Relaxed point defects in AlGeTe (R-3m)

Each is one defect in a periodic cell, named by the atoms that it adds and removes. Nearby atoms may have rearranged, and its site needn't be the most stable one. Unless it was free, the lattice is the bulk crystal's, which may come from another functional.

One Te vacancy (Al20Ge20Te19), relaxed in r2SCAN:
59
Lattice="10.1814 -3.527 0 -14.254 5.8783 -12.147 20.3629 7.0539 0" pbc="T T T"
Ge -6.062 3.501 -11.78
Ge -2.069 3.487 -11.741
Ge -4.077 7.047 -11.728
Ge -0.013 7.046 -11.701
Ge -8.144 7.053 -11.704
Ge 4.075 7.069 -11.711
Ge 8.152 7.066 -11.72
Ge 2.041 10.583 -11.734
Ge 6.132 10.627 -11.742
Ge 10.19 10.577 -11.734
Al -2.408 3.248 -9.299
Al -5.895 3.401 -9.321
Al 6.087 3.508 -9.27
Al 12.231 7.043 -9.275
Al 4.112 7.13 -9.254
Al 8.128 7.111 -9.262
Al 16.369 7.498 -9.298
Al 10.237 10.592 -9.274
Al 1.99 3.507 -9.247
Al -0.06 6.982 -9.243
Te -0.134 2.357 -8.056
Te -2.142 5.697 -8.07
Te 14.376 6.039 -8.076
Te 8.122 9.525 -8.058
Te 4.078 2.247 -8.048
Te 2.055 5.897 -8.014
Te 6.114 5.877 -8.016
Te 10.162 5.867 -8.027
Te 12.333 9.405 -8.05
Te 12.214 7.031 -4.155
Te 20.373 7.049 -4.151
Te 4.109 0.001 -4.116
Te 8.142 0.013 -4.129
Te 2.057 3.534 -4.127
Te 6.093 3.516 -4.088
Te 10.176 3.536 -4.079
Te 14.256 3.523 -4.118
Te 18.319 3.505 -4.128
Te 16.287 7.069 -4.134
Al 0.009 2.356 -2.908
Al 14.253 5.88 -2.876
Al 18.326 5.87 -2.907
Al 22.42 5.86 -2.919
Al 6.137 -1.18 -2.841
Al 4.058 2.337 -2.827
Al 16.283 2.346 -2.846
Al 8.137 2.352 -2.84
Al 12.223 2.352 -2.849
Al 10.183 5.902 -2.839
Ge 10.197 -1.171 -0.458
Ge 18.331 5.859 -0.455
Ge 22.42 5.868 -0.473
Ge 6.126 -1.181 -0.372
Ge 14.233 -1.192 -0.357
Ge 16.28 2.345 -0.388
Ge 8.141 2.357 -0.382
Ge 12.213 2.353 -0.389
Ge 20.366 2.377 -0.371
Ge 24.442 2.351 -0.418
